Relaxed structures: P-6m2 WC(10-10) on P63/mmc Mg(10-11)

9 cells of WC(10-10) on 4 of Mg(10-11), with [1-21-6] along [1-210]; the film is strained by +2.3% and −2.1% in the plane and +0.1% along its normal. The learned potential PET-MAD placed the film on the substrate, for up to three pairs of terminations. DFT then relaxed up to 6 Å on each side of the interface, with the rest of the substrate held and the rest of the film rigid, and the same atoms of each slab alone.

The interface (45 C, 40 Mg and 45 W atoms), relaxed in r2SCAN+rVV10:
130
Lattice="6.2835 0 0 -3.1418 11.8023 0 0 0 35.84" pbc="T T F"
Mg 0.004 1.499 6.679
Mg 3.146 1.499 6.679
Mg -1.567 7.4 6.679
Mg 1.575 7.4 6.679
Mg 0.004 4.687 7.025
Mg 3.145 4.687 7.025
Mg -1.567 10.588 7.025
Mg 1.575 10.588 7.025
Mg 1.575 2.832 9.062
Mg 4.716 2.832 9.062
Mg 0.004 8.733 9.062
Mg 3.145 8.733 9.062
Mg 0.001 0.087 9.483
Mg 3.143 0.087 9.483
Mg -1.57 5.988 9.483
Mg 1.572 5.988 9.483
Mg 0 4.136 11.49
Mg 3.142 4.136 11.49
Mg -1.571 10.037 11.49
Mg 1.571 10.037 11.49
Mg 1.571 1.394 11.892
Mg 4.713 1.394 11.892
Mg 0 7.295 11.892
Mg 3.142 7.295 11.892
Mg 1.53 5.49 13.946
Mg 0.037 11.405 13.942
Mg 4.667 5.487 13.964
Mg 3.18 11.36 13.982
Mg -1.509 8.584 14.235
Mg -0.012 2.655 14.29
Mg 3.102 2.707 14.295
Mg 1.624 8.587 14.265
Mg 4.883 0.898 16.448
Mg -0.22 6.845 16.435
Mg 1.843 0.838 16.538
Mg 2.827 6.909 16.539
Mg 0.24 9.962 16.548
Mg 4.597 3.999 16.561
Mg 1.331 4.133 16.625
Mg 3.53 9.807 16.618
C 1.797 5.725 18.37
C 3.173 8.359 18.386
C -1.712 10.99 18.354
C 2.816 1.797 18.47
C 0.381 3.129 18.467
C 5.27 0.487 18.561
C 4.22 4.429 18.603
C -0.66 7.051 18.566
C 0.738 9.665 18.598
W 0.898 1.155 19.221
W 4.744 2.456 19.227
W 2.31 3.761 19.237
W -0.14 5.081 19.226
W 3.711 6.394 19.226
W 1.251 7.697 19.213
W -1.181 9.017 19.212
W 2.64 10.328 19.232
W 0.211 11.647 19.221
C 2.127 0.49 20.892
C -0.317 1.806 20.913
C 3.526 3.11 20.919
C 1.081 4.428 20.898
C -1.358 5.739 20.923
C 2.478 7.048 20.884
C 0.034 8.36 20.913
C -2.408 9.673 20.885
C 1.427 10.985 20.921
W 4.047 1.147 21.74
W 1.604 2.458 21.737
W -0.838 3.771 21.741
W 3.001 5.083 21.738
W 0.561 6.396 21.736
W -1.887 7.706 21.736
W 1.955 9.015 21.735
W -0.492 10.326 21.735
W -2.933 11.639 21.736
C 5.271 0.493 23.416
C 2.827 1.804 23.416
C 0.384 3.116 23.416
C 4.224 4.427 23.416
C 1.78 5.738 23.416
C -0.664 7.05 23.416
C 3.176 8.361 23.416
C 0.733 9.672 23.416
C -1.711 10.984 23.416
W 0.905 1.148 24.249
W 4.745 2.459 24.249
W 2.302 3.771 24.249
W -0.142 5.082 24.249
W 3.698 6.394 24.249
W 1.254 7.705 24.249
W -1.189 9.016 24.249
W 2.651 10.328 24.249
W 0.207 11.639 24.249
C 2.126 0.494 25.933
C -0.317 1.805 25.933
C 3.523 3.116 25.933
C 1.079 4.428 25.933
C -1.364 5.739 25.933
C 2.475 7.051 25.933
C 0.032 8.362 25.933
C -2.412 9.673 25.933
C 1.428 10.985 25.933
W 4.047 1.149 26.781
W 1.603 2.461 26.781
W -0.84 3.772 26.781
W 3 5.083 26.781
W 0.556 6.395 26.781
W -1.888 7.706 26.781
W 1.952 9.018 26.781
W -0.491 10.329 26.781
W -2.935 11.64 26.781
C 5.268 0.493 28.492
C 2.824 1.804 28.492
C 0.38 3.116 28.492
C 4.22 4.427 28.492
C 1.777 5.738 28.492
C -0.667 7.05 28.492
C 3.173 8.361 28.492
C 0.729 9.673 28.492
C -1.714 10.984 28.492
W 0.904 1.147 29.209
W 4.744 2.459 29.209
W 2.301 3.77 29.209
W -0.143 5.082 29.209
W 3.697 6.393 29.209
W 1.254 7.704 29.209
W -1.19 9.016 29.209
W 2.65 10.327 29.209
W 0.206 11.638 29.209

The strained slab of P-6m2 WC(10-10) alone (45 C and 45 W atoms), relaxed in r2SCAN+rVV10:
90
Lattice="6.2835 0 0 -3.1418 11.8023 0 0 0 24" pbc="T T F"
C 5.267 0.506 6.684
C 2.824 1.818 6.684
C 0.38 3.129 6.684
C 4.22 4.44 6.684
C 1.777 5.752 6.684
C -0.667 7.063 6.684
C 3.173 8.374 6.684
C 0.729 9.686 6.684
C -1.714 10.997 6.684
W 0.904 1.162 7.283
W 4.744 2.473 7.283
W 2.3 3.785 7.283
W -0.144 5.096 7.283
W 3.696 6.407 7.283
W 1.253 7.719 7.283
W -1.191 9.03 7.283
W 2.649 10.341 7.283
W 0.205 11.653 7.283
C 2.126 0.506 9.001
C -0.318 1.817 9.001
C 3.522 3.129 9.001
C 1.078 4.44 9.001
C -1.365 5.752 9.001
C 2.475 7.063 9.001
C 0.031 8.374 9.001
C -2.413 9.686 9.001
C 1.427 10.997 9.001
W 4.045 1.162 9.822
W 1.602 2.474 9.822
W -0.842 3.785 9.822
W 2.998 5.096 9.822
W 0.555 6.408 9.822
W -1.889 7.719 9.822
W 1.951 9.03 9.822
W -0.493 10.342 9.822
W -2.936 11.653 9.822
C 5.268 0.507 11.501
C 2.824 1.818 11.501
C 0.381 3.129 11.501
C 4.221 4.441 11.501
C 1.777 5.752 11.501
C -0.666 7.064 11.501
C 3.174 8.375 11.501
C 0.73 9.686 11.501
C -1.714 10.998 11.501
W 0.902 1.162 12.334
W 4.742 2.473 12.334
W 2.299 3.785 12.334
W -0.145 5.096 12.334
W 3.695 6.407 12.334
W 1.251 7.719 12.334
W -1.192 9.03 12.334
W 2.648 10.341 12.334
W 0.204 11.653 12.334
C 2.124 0.508 14.018
C -0.32 1.819 14.018
C 3.52 3.13 14.018
C 1.076 4.442 14.018
C -1.367 5.753 14.018
C 2.473 7.065 14.018
C 0.029 8.376 14.018
C -2.415 9.687 14.018
C 1.425 10.999 14.018
W 4.044 1.163 14.866
W 1.6 2.474 14.866
W -0.843 3.786 14.866
W 2.997 5.097 14.866
W 0.553 6.409 14.866
W -1.891 7.72 14.866
W 1.949 9.031 14.866
W -0.494 10.343 14.866
W -2.938 11.654 14.866
C 5.265 0.507 16.577
C 2.821 1.818 16.577
C 0.377 3.13 16.577
C 4.217 4.441 16.577
C 1.774 5.752 16.577
C -0.67 7.064 16.577
C 3.17 8.375 16.577
C 0.726 9.686 16.577
C -1.717 10.998 16.577
W 0.902 1.161 17.294
W 4.742 2.473 17.294
W 2.298 3.784 17.294
W -0.146 5.095 17.294
W 3.694 6.407 17.294
W 1.251 7.718 17.294
W -1.193 9.03 17.294
W 2.647 10.341 17.294
W 0.203 11.652 17.294
